Relaxed point defects in AsSb2Y6Te6Cs3 (P-31m)

Each is one defect in a periodic cell, named by the atoms that it adds and removes. Nearby atoms may have rearranged, and its site needn't be the most stable one. Unless it was free, the lattice is the bulk crystal's, which may come from another functional.

One interstitial Sb atom (As3Cs9Sb7Te18Y18, charge +3), relaxed in r2SCAN+rVV10:
55
Lattice="-11.4487 -6.6099 0 0 -13.2198 0 -7.6325 0 12.4187" pbc="T T T"
As -7.557 -13.214 0.031
Y -8.847 -15.392 1.741
Y -5.116 -13.219 1.739
Y -8.835 -11.058 1.74
Y -1.257 -11.135 1.705
Y -5.067 -8.732 1.674
Y -8.955 -6.609 1.67
Y -1.37 -6.62 1.699
Y -5.071 -4.494 1.674
Y -1.25 -2.094 1.706
Te -2.519 -4.35 3.34
Te -10.199 -17.621 3.367
Te -6.311 -15.436 3.386
Te -10.199 -13.218 3.413
Te -6.303 -11.005 3.396
Te -2.517 -8.878 3.352
Te -10.193 -8.822 3.363
Te -6.403 -6.611 3.414
Te -2.564 -13.219 3.452
Cs -14.973 -13.215 5.922
Cs -7.802 -9.069 5.961
Cs -7.794 -4.157 5.981
Cs -11.473 -6.616 6.126
Cs -11.455 -15.433 6.155
Cs -7.628 -13.215 6.173
Cs -11.462 -11.002 6.157
Cs -3.818 -11.006 6.161
Cs -3.803 -2.223 6.153
Sb -6.353 -6.646 7.949
Te -12.734 -13.218 8.922
Te -8.911 -10.964 8.927
Te -12.738 -8.839 8.925
Te -16.528 -6.626 8.929
Te -8.979 -6.587 8.92
Te -12.724 -4.376 8.929
Te -8.917 -2.242 8.94
Te -16.503 -15.506 9.037
Te -16.54 -10.975 8.98
Y -10.12 -13.21 10.614
Y -13.919 -6.613 10.648
Y -17.929 -17.794 10.725
Y -13.909 -15.334 10.734
Y -13.929 -11.096 10.731
Y -10.26 -8.819 10.715
Y -17.923 -8.668 10.723
Y -10.249 -4.391 10.723
Y -17.643 -13.222 11.085
Sb -15.283 -17.603 12.33
Sb -15.283 -8.831 12.341
Sb -11.427 -15.394 12.416
As -7.664 -13.225 12.389
Sb -11.433 -11.038 12.404
Sb -7.647 -8.842 12.387
As -11.441 -6.611 12.355
Sb -7.638 -4.382 12.411

One interstitial Sb atom (As3Cs9Sb7Te18Y18, charge -1), relaxed in r2SCAN+rVV10:
55
Lattice="-11.4487 -6.6099 0 0 -13.2198 0 -7.6325 0 12.4187" pbc="T T T"
As -7.61 -13.326 0.011
Sb -3.795 -11.128 0.044
Sb -3.78 -2.329 0.035
Sb -0.008 -1.253 0.007
Y -9.16 -6.644 1.623
Y -8.876 -15.461 1.706
Y -5.174 -13.347 1.71
Y -8.872 -11.19 1.72
Y -5.112 -8.84 1.668
Y -1.342 -6.74 1.664
Y -5.109 -4.601 1.66
Y -1.422 -11.041 2.063
Y -1.441 -2.544 2.123
Te -6.353 -15.583 3.438
Te -10.219 -13.334 3.441
Te -6.34 -11.097 3.438
Te -6.475 -6.724 3.363
Te -10.148 -8.987 3.533
Te -2.648 -8.775 3.516
Te -10.178 -17.671 3.553
Te -2.635 -13.375 3.576
Te -2.696 -4.751 3.569
Cs -7.645 -13.33 6.143
Cs -15.253 -17.695 6.197
Cs -11.478 -15.477 6.222
Cs -15.25 -13.406 6.194
Cs -11.485 -11.173 6.214
Cs -7.567 -8.868 6.167
Cs -11.412 -6.734 6.246
Cs -7.589 -4.569 6.171
Cs -3.812 -2.4 6.201
Te -16.377 -11.346 8.832
Te -8.892 -11.045 8.839
Te -16.432 -6.752 8.831
Te -16.399 -15.361 8.867
Te -8.841 -6.719 8.948
Te -8.898 -2.368 8.861
Te -12.586 -13.316 9.023
Te -12.714 -8.959 8.956
Te -12.712 -4.475 8.951
Y -17.631 -17.611 10.315
Y -17.63 -9.134 10.292
Y -13.941 -15.443 10.724
Y -17.72 -13.335 10.729
Y -13.956 -11.208 10.731
Y -10.184 -8.852 10.681
Y -13.883 -6.723 10.681
Y -10.189 -4.584 10.68
Y -9.897 -13.269 10.754
Sb -15.262 -4.493 12.346
As -19.059 -18.49 12.392
Sb -19.073 -11.158 12.415
Sb -15.282 -8.917 12.354
Sb -7.621 -8.864 12.399
As -11.447 -6.728 12.382

One interstitial Sb atom (As3Cs9Sb7Te18Y18, charge +2, atomic moments summing to 0.6 μB), loosely relaxed in r2SCAN+rVV10:
55
Lattice="-11.4487 -6.6099 0 0 -13.2198 0 -7.6325 0 12.4187" pbc="T T T"
As -7.555 -13.215 0.026
Y -8.854 -15.379 1.733
Y -5.128 -13.226 1.717
Y -8.849 -11.066 1.729
Y -1.251 -11.119 1.695
Y -5.059 -8.734 1.683
Y -8.958 -6.612 1.681
Y -1.356 -6.615 1.698
Y -5.064 -4.491 1.682
Y -1.245 -2.115 1.69
Te -10.196 -17.616 3.376
Te -6.314 -15.436 3.396
Te -10.196 -13.217 3.432
Te -2.57 -13.224 3.421
Te -6.31 -11.014 3.393
Te -2.516 -8.871 3.372
Te -10.195 -8.828 3.375
Te -6.396 -6.61 3.426
Te -2.52 -4.356 3.366
Cs -15.009 -13.217 5.959
Cs -7.78 -9.053 5.981
Cs -7.78 -4.179 5.99
Cs -3.802 -11.035 6.144
Cs -11.526 -6.61 6.098
Cs -3.788 -2.18 6.137
Cs -11.448 -15.431 6.169
Cs -7.622 -13.222 6.182
Cs -11.463 -10.997 6.171
Sb -6.377 -6.624 8.062
Te -12.725 -13.217 8.922
Te -8.916 -10.977 8.933
Te -16.472 -10.857 8.942
Te -12.735 -8.832 8.931
Te -16.516 -6.611 8.94
Te -9.113 -6.616 8.854
Te -12.727 -4.374 8.932
Te -8.911 -2.245 8.935
Te -16.474 -15.588 8.97
Y -10.115 -13.22 10.623
Y -17.912 -17.775 10.723
Y -13.938 -15.342 10.718
Y -13.949 -11.087 10.717
Y -10.255 -8.809 10.712
Y -17.899 -8.678 10.713
Y -13.913 -6.608 10.658
Y -10.243 -4.414 10.71
Y -17.631 -13.233 11.035
Sb -15.277 -17.61 12.36
Sb -11.433 -15.408 12.403
As -7.66 -13.224 12.388
Sb -11.434 -11.039 12.401
Sb -15.273 -8.824 12.367
Sb -7.647 -8.839 12.397
As -11.439 -6.612 12.374
Sb -7.633 -4.387 12.397

One interstitial Cs atom (As3Cs10Sb6Te18Y18, charge +1), relaxed in r2SCAN+rVV10:
55
Lattice="-11.4487 -6.6099 0 0 -13.2198 0 -7.6325 0 12.4187" pbc="T T T"
Y -8.997 -6.613 1.628
Y -8.868 -15.335 1.672
Y -5.156 -13.223 1.657
Y -8.869 -11.113 1.672
Y -1.245 -11.072 1.685
Y -5.029 -8.751 1.683
Y -1.344 -6.614 1.685
Y -5.03 -4.473 1.685
Y -1.246 -2.155 1.679
Te -10.191 -17.531 3.395
Te -6.329 -15.417 3.36
Te -10.207 -13.222 3.421
Te -2.605 -13.224 3.368
Te -6.329 -11.029 3.356
Te -10.192 -8.919 3.391
Te -2.524 -8.831 3.424
Te -6.319 -6.614 3.425
Te -2.521 -4.398 3.423
Cs -8.989 -6.621 5.564
Cs -11.449 -15.418 6.204
Cs -15.244 -13.22 6.204
Cs -7.688 -13.221 6.155
Cs -11.457 -11.022 6.198
Cs -3.798 -10.957 6.151
Cs -3.792 -2.272 6.153
Cs -7.274 -9.386 6.35
Cs -12.217 -6.609 6.403
Cs -7.294 -3.838 6.351
Te -16.508 -6.608 8.882
Te -16.49 -15.436 8.994
Te -12.692 -13.216 8.953
Te -16.493 -11 8.996
Te -8.949 -11.018 8.986
Te -12.755 -8.889 9.005
Te -8.867 -6.602 8.992
Te -12.759 -4.325 9.005
Te -8.945 -2.187 8.991
Y -17.842 -17.699 10.674
Y -14.012 -15.324 10.716
Y -17.721 -13.218 10.69
Y -10.121 -13.214 10.705
Y -14.012 -11.11 10.719
Y -17.839 -8.734 10.677
Y -10.215 -8.742 10.688
Y -13.923 -6.609 10.694
Y -10.217 -4.469 10.691
Sb -15.26 -17.626 12.4
As -15.267 -13.22 12.402
As -7.626 -13.22 12.393
Sb -11.435 -11.007 12.402
Sb -15.263 -8.815 12.398
Sb -7.633 -8.815 12.38
As -11.446 -6.609 12.388
Sb -7.631 -4.409 12.38
Sb -11.439 -2.209 12.401

One interstitial Y atom (As3Cs9Sb6Te18Y19, charge +3), loosely relaxed in r2SCAN+rVV10:
55
Lattice="-11.4487 -6.6099 0 0 -13.2198 0 -7.6325 0 12.4187" pbc="T T T"
Sb -7.636 -4.412 0.226
Y -8.97 -15.018 1.549
Y -5.116 -13.111 1.638
Y -1.351 -11.094 1.645
Y -4.986 -8.842 1.64
Y -9.214 -6.877 1.567
Y -4.708 -4.536 1.554
Y -8.879 -11.043 1.713
Y -1.311 -6.627 1.716
Y -1.266 -2.166 1.714
Y -7.635 -4.399 3.191
Te -2.587 -13.223 3.416
Te -6.346 -10.981 3.413
Te -2.53 -8.852 3.408
Te -10.398 -17.643 3.5
Te -6.249 -15.227 3.5
Te -10.206 -13.172 3.486
Te -10.207 -8.87 3.496
Te -6.267 -6.806 3.485
Te -2.49 -4.413 3.493
Cs -11.496 -15.398 6.228
Cs -15.218 -13.27 6.241
Cs -7.621 -13.147 6.247
Cs -3.826 -11.021 6.19
Cs -7.635 -8.876 6.235
Cs -15.203 -8.784 6.235
Cs -11.515 -6.637 6.245
Cs -11.449 -11.017 6.274
Cs -7.633 -4.41 6.536
Te -16.525 -10.989 8.947
Te -8.887 -6.635 8.945
Te -8.937 -2.204 8.943
Te -16.543 -15.473 8.996
Te -12.715 -13.238 8.968
Te -8.897 -10.996 8.97
Te -12.74 -8.812 8.97
Te -16.492 -6.591 8.998
Te -12.765 -4.378 8.994
Y -17.749 -13.199 10.644
Y -10.111 -13.221 10.622
Y -14.026 -11.062 10.622
Y -17.859 -8.765 10.647
Y -10.201 -8.751 10.625
Y -10.193 -4.468 10.642
Y -17.855 -17.695 10.687
Y -14.028 -15.343 10.679
Y -13.907 -6.614 10.688
Sb -11.448 -11.017 12.317
Sb -11.447 -15.398 12.385
As -15.248 -13.158 12.369
As -7.695 -13.242 12.37
Sb -15.254 -8.832 12.381
Sb -7.655 -8.823 12.389
As -11.403 -6.651 12.371
Sb -7.636 -4.409 12.392

Te in place of one Cs atom (As3Cs8Sb6Te19Y18, charge -1), relaxed in r2SCAN+rVV10:
54
Lattice="-11.4487 -6.6099 0 0 -13.2198 0 -7.6325 0 12.4187" pbc="T T T"
As -7.609 -13.217 0.004
As -3.8 -6.607 0.038
Sb -3.793 -15.377 0.052
Sb -3.784 -11.062 0.057
Y -8.858 -15.35 1.736
Y -5.257 -13.22 1.714
Y -8.85 -11.095 1.737
Y -1.135 -11.029 1.663
Y -5.029 -8.758 1.732
Y -8.944 -6.612 1.676
Y -1.329 -6.607 1.739
Y -5.036 -4.466 1.734
Y -1.143 -2.185 1.658
Te -10.1 -8.836 3.337
Te -10.108 -17.619 3.363
Te -2.35 -13.212 3.443
Te -2.498 -8.853 3.44
Te -2.505 -4.363 3.434
Te -6.335 -15.444 3.487
Te -10.212 -13.222 3.509
Te -6.328 -10.997 3.496
Te -6.353 -6.616 3.452
Te -12.407 -6.713 5.867
Cs -15.227 -17.64 6.234
Cs -11.458 -15.754 6.198
Cs -15.196 -13.224 6.182
Cs -7.668 -13.215 6.235
Cs -11.47 -10.698 6.189
Cs -7.789 -8.714 6.206
Cs -7.78 -4.505 6.21
Cs -3.838 -2.228 6.233
Te -16.532 -15.435 8.929
Te -12.639 -13.216 8.906
Te -16.526 -11.003 8.941
Te -8.91 -10.975 8.978
Te -16.496 -6.609 8.972
Te -8.909 -6.609 9.015
Te -8.91 -2.237 8.972
Te -12.713 -8.819 9.071
Te -12.731 -4.373 9.082
Y -17.814 -17.683 10.674
Y -13.997 -15.339 10.677
Y -17.717 -13.217 10.657
Y -10.076 -13.217 10.695
Y -13.992 -11.088 10.672
Y -17.817 -8.748 10.675
Y -10.21 -8.738 10.726
Y -13.901 -6.602 10.732
Y -10.216 -4.47 10.725
Sb -15.237 -17.593 12.413
Sb -19.038 -15.392 12.399
Sb -19.038 -11.046 12.395
Sb -15.234 -8.844 12.408
As -19.041 -6.607 12.37

Te in place of one Cs atom (As3Cs8Sb6Te19Y18, charge -3), relaxed in r2SCAN+rVV10:
54
Lattice="-11.4487 -6.6099 0 0 -13.2198 0 -7.6325 0 12.4187" pbc="T T T"
As -7.63 -13.175 0
Sb -11.409 -10.994 0.007
As -11.422 -6.63 0.002
Sb -3.816 -2.21 0.087
Y -8.861 -15.354 1.624
Y -1.226 -11.079 1.64
Y -1.356 -6.627 1.637
Y -5.177 -13.204 1.735
Y -5.053 -8.744 1.727
Y -8.986 -6.624 1.739
Y -5.068 -4.511 1.73
Y -1.207 -2.139 1.74
Y -8.852 -11.086 1.754
Te -10.177 -17.55 3.284
Te -10.238 -13.289 3.285
Te -2.491 -8.845 3.3
Te -6.364 -15.461 3.427
Te -2.559 -13.196 3.434
Te -2.52 -4.413 3.43
Te -6.332 -11.019 3.536
Te -10.188 -8.843 3.544
Te -6.376 -6.605 3.53
Cs -14.922 -17.425 6.209
Te -11.43 -15.411 6.201
Cs -14.902 -13.433 6.208
Cs -7.988 -13.435 6.2
Cs -11.449 -11.446 6.203
Cs -11.445 -6.162 6.203
Cs -7.976 -4.207 6.2
Cs -3.807 -2.202 6.151
Cs -7.635 -8.817 6.257
Te -16.562 -11.006 8.877
Te -12.705 -8.833 8.865
Te -16.522 -6.59 8.87
Te -16.532 -15.445 8.985
Te -8.932 -11.018 8.977
Te -8.882 -6.582 8.974
Te -12.666 -13.277 9.12
Te -12.707 -4.314 9.124
Te -8.956 -2.237 9.117
Y -17.834 -17.716 10.675
Y -17.714 -13.187 10.681
Y -14.039 -11.088 10.669
Y -17.839 -8.737 10.678
Y -10.238 -8.745 10.666
Y -13.915 -6.62 10.654
Y -14.032 -15.348 10.784
Y -10.094 -13.236 10.77
Y -10.218 -4.472 10.774
Sb -7.632 -8.813 12.322
Sb -11.48 -10.999 12.405
Sb -15.264 -8.818 12.412
As -11.479 -6.635 12.403
Sb -15.265 -4.465 12.409

Te in place of one Cs atom (As3Cs8Sb6Te19Y18, charge -2, atomic moments summing to 0.6 μB), relaxed in r2SCAN+rVV10:
54
Lattice="-11.4487 -6.6099 0 0 -13.2198 0 -7.6325 0 12.4187" pbc="T T T"
Sb -3.818 -2.207 0.07
Y -8.866 -15.356 1.654
Y -5.174 -13.207 1.741
Y -8.852 -11.084 1.747
Y -1.227 -11.089 1.657
Y -5.054 -8.747 1.738
Y -8.982 -6.63 1.737
Y -1.354 -6.623 1.658
Y -5.063 -4.503 1.737
Y -1.213 -2.14 1.739
Te -10.169 -17.582 3.296
Te -10.229 -13.254 3.305
Te -2.493 -8.848 3.319
Te -6.362 -15.459 3.43
Te -2.561 -13.203 3.437
Te -2.518 -4.406 3.43
Te -6.334 -11.012 3.525
Te -10.179 -8.843 3.526
Te -6.376 -6.607 3.521
Cs -14.964 -17.455 6.209
Te -11.405 -15.403 6.206
Cs -14.943 -13.403 6.21
Cs -7.942 -13.404 6.199
Cs -11.449 -11.376 6.204
Cs -7.633 -8.813 6.249
Cs -11.444 -6.229 6.203
Cs -7.929 -4.237 6.2
Cs -3.809 -2.206 6.159
Te -16.561 -11.004 8.888
Te -12.716 -8.836 8.883
Te -16.521 -6.598 8.882
Te -16.533 -15.449 8.978
Te -8.932 -11.01 8.973
Te -8.884 -6.589 8.976
Te -12.677 -13.242 9.109
Te -12.723 -4.35 9.101
Te -8.957 -2.238 9.097
Y -17.837 -17.713 10.668
Y -17.719 -13.197 10.672
Y -14.042 -11.079 10.673
Y -17.841 -8.736 10.668
Y -10.234 -8.746 10.666
Y -13.918 -6.623 10.663
Y -14.029 -15.349 10.753
Y -10.097 -13.224 10.752
Y -10.222 -4.475 10.753
Sb -7.632 -8.816 12.338
As -15.264 -13.189 12.416
Sb -19.048 -10.999 12.415
Sb -11.479 -10.999 12.414
Sb -15.266 -8.818 12.414
As -19.055 -6.629 12.412
As -11.473 -6.63 12.413
Sb -15.264 -4.451 12.411

Te in place of one Y atom (As3Cs9Sb6Te19Y17, charge +1), loosely relaxed in r2SCAN+rVV10:
54
Lattice="-11.4487 -6.6099 0 0 -13.2198 0 -7.6325 0 12.4187" pbc="T T T"
Sb -11.442 -15.424 0.004
As -11.429 -6.628 0.032
As -3.805 -6.608 0.001
Sb -7.669 -8.769 0.055
Sb -7.651 -4.455 0.068
Y -8.852 -15.312 1.724
Y -5.154 -13.218 1.729
Y -8.864 -11.127 1.721
Y -1.246 -11.078 1.731
Y -5.024 -8.755 1.722
Te -8.985 -6.609 1.658
Y -1.345 -6.62 1.725
Y -5.011 -4.452 1.724
Y -1.264 -2.171 1.723
Te -10.135 -17.604 3.416
Te -6.329 -15.437 3.45
Te -2.556 -13.23 3.448
Te -6.341 -10.996 3.442
Te -10.147 -8.825 3.405
Te -6.458 -6.6 3.398
Te -10.207 -13.218 3.483
Te -2.536 -8.845 3.47
Te -2.528 -4.408 3.485
Cs -11.438 -15.455 6.215
Cs -7.613 -13.216 6.215
Cs -11.433 -10.975 6.221
Cs -3.834 -11.045 6.21
Cs -15.262 -8.795 6.219
Cs -7.633 -8.825 6.192
Cs -11.439 -6.61 6.187
Cs -3.859 -6.619 6.208
Cs -7.629 -4.39 6.202
Te -8.884 -6.612 8.945
Te -16.553 -15.456 8.969
Te -12.711 -13.216 8.955
Te -16.541 -10.988 8.97
Te -8.918 -10.994 8.972
Te -12.74 -8.832 8.98
Te -16.508 -6.611 8.99
Te -12.751 -4.382 8.971
Te -8.926 -2.213 8.965
Y -17.849 -17.684 10.689
Y -14.034 -15.341 10.668
Y -17.747 -13.22 10.685
Y -10.132 -13.21 10.666
Y -14.028 -11.084 10.685
Y -17.858 -8.76 10.681
Y -10.203 -8.735 10.698
Y -13.89 -6.606 10.688
Y -10.208 -4.482 10.687
Sb -11.459 -15.419 12.396
As -15.26 -13.219 12.407
Sb -11.451 -11.013 12.405
Sb -7.637 -4.422 12.413

As in place of one Cs atom (As4Cs8Sb6Te18Y18, charge -2), loosely relaxed in r2SCAN+rVV10:
54
Lattice="-11.4487 -6.6099 0 0 -13.2198 0 -7.6325 0 12.4187" pbc="T T T"
As -3.819 -6.613 0.007
As -7.645 -13.257 0.052
Y -8.894 -15.431 1.697
Y -5.1 -13.215 1.719
Y -8.869 -11.054 1.719
Y -1.238 -11.089 1.653
Y -5.043 -8.757 1.665
Y -8.983 -6.627 1.661
Y -1.352 -6.631 1.666
Y -5.053 -4.479 1.673
Y -1.222 -2.147 1.662
Te -10.19 -17.665 3.401
Te -6.336 -15.449 3.443
Te -10.187 -13.244 3.417
Te -2.503 -13.229 3.39
Te -10.181 -8.813 3.405
Te -2.53 -8.848 3.419
Te -6.384 -6.617 3.402
Te -2.532 -4.403 3.409
Te -6.321 -10.996 3.467
Cs -11.384 -15.484 6.126
Cs -11.399 -10.968 6.099
Cs -7.708 -4.419 6.14
Cs -15.032 -17.769 6.208
Cs -7.612 -13.21 6.188
Cs -15.086 -8.713 6.185
Cs -7.745 -8.736 6.169
Cs -3.815 -6.624 6.185
As -12.15 -6.833 8.401
Te -12.664 -17.265 8.941
Te -16.54 -15.477 8.911
Te -12.71 -13.244 8.928
Te -16.543 -11.008 8.921
Te -8.933 -10.97 8.911
Te -12.829 -9.375 8.918
Te -16.515 -6.631 8.925
Te -8.668 -6.52 8.932
Te -8.901 -2.209 8.931
Y -10.347 -8.576 10.465
Y -17.852 -17.697 10.642
Y -10.113 -13.211 10.643
Y -13.838 -6.652 10.552
Y -10.232 -4.536 10.619
Y -14.069 -15.327 10.74
Y -17.698 -13.246 10.697
Y -17.834 -8.774 10.651
Y -14.119 -11.219 10.805
Sb -7.678 -8.824 12.337
As -7.634 -13.234 12.351
Sb -11.433 -10.991 12.363
Sb -15.26 -8.822 12.381
Sb -15.262 -4.441 12.359
Sb -7.626 -4.426 12.385
Sb -11.439 -2.214 12.389

As in place of one Cs atom (As4Cs8Sb6Te18Y18, charge -1, atomic moments summing to 0.6 μB), loosely relaxed in r2SCAN+rVV10:
54
Lattice="-11.4487 -6.6099 0 0 -13.2198 0 -7.6325 0 12.4187" pbc="T T T"
As -7.652 -13.247 0.034
As -3.813 -6.616 0.029
Y -8.894 -15.439 1.705
Y -5.111 -13.223 1.725
Y -1.239 -11.098 1.654
Y -8.879 -11.045 1.717
Y -5.054 -8.763 1.686
Y -8.991 -6.632 1.661
Y -1.338 -6.628 1.688
Y -5.058 -4.478 1.694
Y -1.228 -2.147 1.659
Te -10.193 -17.67 3.391
Te -6.345 -15.451 3.438
Te -10.173 -13.242 3.41
Te -2.513 -13.235 3.385
Te -2.529 -8.85 3.409
Te -10.188 -8.816 3.4
Te -6.394 -6.621 3.406
Te -2.527 -4.399 3.405
Te -6.336 -11.001 3.454
Cs -11.389 -15.489 6.108
Cs -11.402 -10.983 6.099
Cs -7.728 -4.431 6.133
Cs -15.106 -17.723 6.17
Cs -7.611 -13.217 6.204
Cs -7.751 -8.755 6.157
Cs -15.14 -8.749 6.151
Cs -3.819 -6.622 6.175
As -11.851 -6.761 8.465
Te -12.717 -17.311 8.912
Te -16.556 -15.464 8.912
Te -12.716 -13.239 8.917
Te -16.55 -11.009 8.911
Te -8.938 -10.971 8.924
Te -12.822 -9.25 8.883
Te -16.461 -6.626 8.924
Te -8.744 -6.557 8.928
Te -8.915 -2.227 8.93
Y -17.849 -17.708 10.635
Y -10.115 -13.219 10.638
Y -17.836 -8.762 10.637
Y -10.308 -8.644 10.584
Y -13.791 -6.64 10.584
Y -10.249 -4.529 10.649
Y -14.088 -15.311 10.742
Y -17.698 -13.241 10.7
Y -14.11 -11.204 10.78
As -7.635 -13.234 12.343
Sb -7.663 -8.824 12.345
Sb -11.454 -15.433 12.383
Sb -11.449 -11.009 12.369
Sb -15.251 -8.814 12.361
Sb -15.25 -4.449 12.351
Sb -7.632 -4.422 12.373

Sb in place of one Cs atom (As3Cs8Sb7Te18Y18, charge +2), loosely relaxed in r2SCAN+rVV10:
54
Lattice="-11.4487 -6.6099 0 0 -13.2198 0 -7.6325 0 12.4187" pbc="T T T"
Sb -7.63 -17.601 0.037
Sb -11.419 -15.404 0.033
Sb -3.841 -15.416 0.031
Sb -11.427 -11.033 0.027
Sb -3.847 -11.033 0.029
Sb -7.63 -8.84 0.029
As -11.45 -6.615 0.069
As -3.815 -6.611 0.055
Y -8.796 -15.246 1.622
Y -5.284 -13.224 1.639
Y -8.807 -11.177 1.642
Y -1.276 -11.017 1.622
Y -8.908 -6.614 1.628
Y -1.266 -2.193 1.636
Y -5.045 -8.74 1.771
Y -1.354 -6.612 1.774
Y -5.047 -4.481 1.777
Te -10.244 -17.72 3.544
Te -6.364 -15.43 3.476
Te -10.173 -13.232 3.47
Te -2.491 -13.198 3.529
Te -6.352 -11.021 3.482
Te -2.513 -8.87 3.482
Te -10.174 -8.801 3.524
Te -6.431 -6.614 3.484
Te -2.505 -4.343 3.487
Sb -11.451 -6.667 4.889
Cs -15.264 -13.219 6.211
Cs -15.237 -17.63 6.296
Cs -11.446 -15.458 6.284
Cs -7.634 -13.221 6.261
Cs -11.453 -10.994 6.294
Cs -15.233 -8.791 6.281
Cs -7.646 -8.795 6.301
Cs -7.672 -4.425 6.279
Te -16.551 -15.445 8.991
Te -12.693 -13.222 8.988
Te -16.555 -10.985 8.978
Te -8.918 -10.995 9.019
Te -12.702 -8.776 8.975
Te -16.51 -6.607 9.018
Te -8.946 -6.608 8.978
Te -12.704 -4.438 8.987
Te -8.917 -2.222 9.016
Y -13.994 -15.411 10.629
Y -17.792 -13.208 10.628
Y -13.999 -11.02 10.618
Y -17.841 -17.684 10.706
Y -10.103 -13.22 10.705
Y -17.845 -8.746 10.703
Y -10.223 -8.729 10.719
Y -13.897 -6.607 10.72
Y -10.222 -4.483 10.723
As -15.265 -13.218 12.372

Sb in place of one Cs atom (As3Cs8Sb7Te18Y18, charge -2), relaxed in r2SCAN+rVV10:
54
Lattice="-11.4487 -6.6099 0 0 -13.2198 0 -7.6325 0 12.4187" pbc="T T T"
As -7.668 -13.196 0.012
Sb -7.655 -4.454 0.003
Sb -3.842 -2.211 0.029
Y -8.868 -15.365 1.68
Y -5.183 -13.214 1.703
Y -8.901 -11.101 1.738
Y -1.237 -11.079 1.691
Y -5.058 -8.749 1.703
Y -9.01 -6.636 1.728
Y -1.346 -6.633 1.702
Y -5.066 -4.489 1.715
Y -1.248 -2.142 1.706
Te -10.176 -17.597 3.336
Te -6.335 -15.448 3.426
Te -10.238 -13.28 3.379
Te -2.575 -13.213 3.437
Te -2.518 -8.854 3.408
Te -2.532 -4.407 3.437
Te -6.362 -10.989 3.451
Te -10.228 -8.844 3.51
Te -6.389 -6.627 3.466
Cs -15.139 -17.536 6.206
Cs -15.092 -13.334 6.208
Cs -7.595 -13.203 6.176
Cs -11.448 -11.314 6.237
Cs -15.231 -8.82 6.169
Cs -7.679 -8.813 6.215
Cs -11.438 -6.248 6.205
Cs -7.701 -4.36 6.167
Sb -10.547 -15.232 6.495
Te -16.565 -10.996 8.908
Te -12.721 -8.838 8.9
Te -16.523 -6.616 8.921
Te -16.579 -15.447 8.966
Te -8.931 -11.01 8.964
Te -8.9 -6.597 8.961
Te -9.057 -2.261 8.96
Te -12.757 -13.257 9.087
Te -12.796 -4.361 9.055
Y -17.86 -17.717 10.686
Y -14.067 -15.361 10.746
Y -17.745 -13.206 10.686
Y -10.15 -13.206 10.707
Y -14.061 -11.073 10.68
Y -17.861 -8.755 10.657
Y -10.229 -8.752 10.67
Y -13.939 -6.639 10.679
Y -10.286 -4.519 10.728
Sb -11.471 -11.004 12.403
Sb -15.313 -8.831 12.414
Sb -7.644 -8.819 12.37
As -11.476 -6.636 12.407
Sb -7.659 -4.391 12.381
As -7.656 -0.033 12.379

Sb in place of one Cs atom (As3Cs8Sb7Te18Y18, charge +1, atomic moments summing to 0.5 μB), relaxed in r2SCAN+rVV10:
54
Lattice="-11.4487 -6.6099 0 0 -13.2198 0 -7.6325 0 12.4187" pbc="T T T"
Sb -11.439 -15.425 0.039
Sb -11.439 -11.024 0.033
Sb -3.82 -11.019 0.036
Sb -7.631 -8.818 0.037
Sb -7.634 -4.402 0.041
Sb -3.829 -2.204 0.034
As -11.449 -6.613 0.073
As -3.816 -6.61 0.061
Y -8.81 -15.26 1.636
Y -5.273 -13.214 1.643
Y -8.805 -11.175 1.644
Y -1.24 -11.079 1.703
Y -8.972 -6.613 1.704
Y -1.246 -2.159 1.694
Y -5.039 -8.732 1.769
Y -1.354 -6.617 1.77
Y -5.049 -4.486 1.775
Te -10.097 -17.486 3.492
Te -6.348 -15.439 3.46
Te -10.19 -13.217 3.463
Te -2.704 -13.245 3.497
Te -6.346 -10.997 3.461
Te -10.113 -8.972 3.494
Te -2.505 -8.879 3.485
Te -6.433 -6.615 3.488
Te -2.509 -4.355 3.478
Sb -11.449 -6.62 4.496
Cs -3.817 -6.615 6.209
Cs -15.207 -17.661 6.29
Cs -11.445 -15.475 6.285
Cs -7.629 -13.221 6.256
Cs -11.456 -10.971 6.285
Cs -15.215 -8.794 6.282
Cs -7.687 -8.775 6.295
Cs -7.679 -4.437 6.292
Te -16.561 -15.46 9
Te -12.687 -13.22 9.003
Te -16.56 -10.983 8.999
Te -8.925 -10.985 9.025
Te -12.701 -8.79 9.008
Te -16.506 -6.611 9.021
Te -8.926 -6.605 8.993
Te -12.709 -4.415 9.002
Te -8.924 -2.234 9.029
Y -17.847 -17.694 10.717
Y -14.005 -15.403 10.659
Y -17.79 -13.217 10.658
Y -10.098 -13.218 10.717
Y -14 -11.025 10.653
Y -17.846 -8.744 10.715
Y -10.216 -8.721 10.732
Y -13.892 -6.602 10.728
Y -10.224 -4.492 10.733
As -15.266 -13.222 12.371
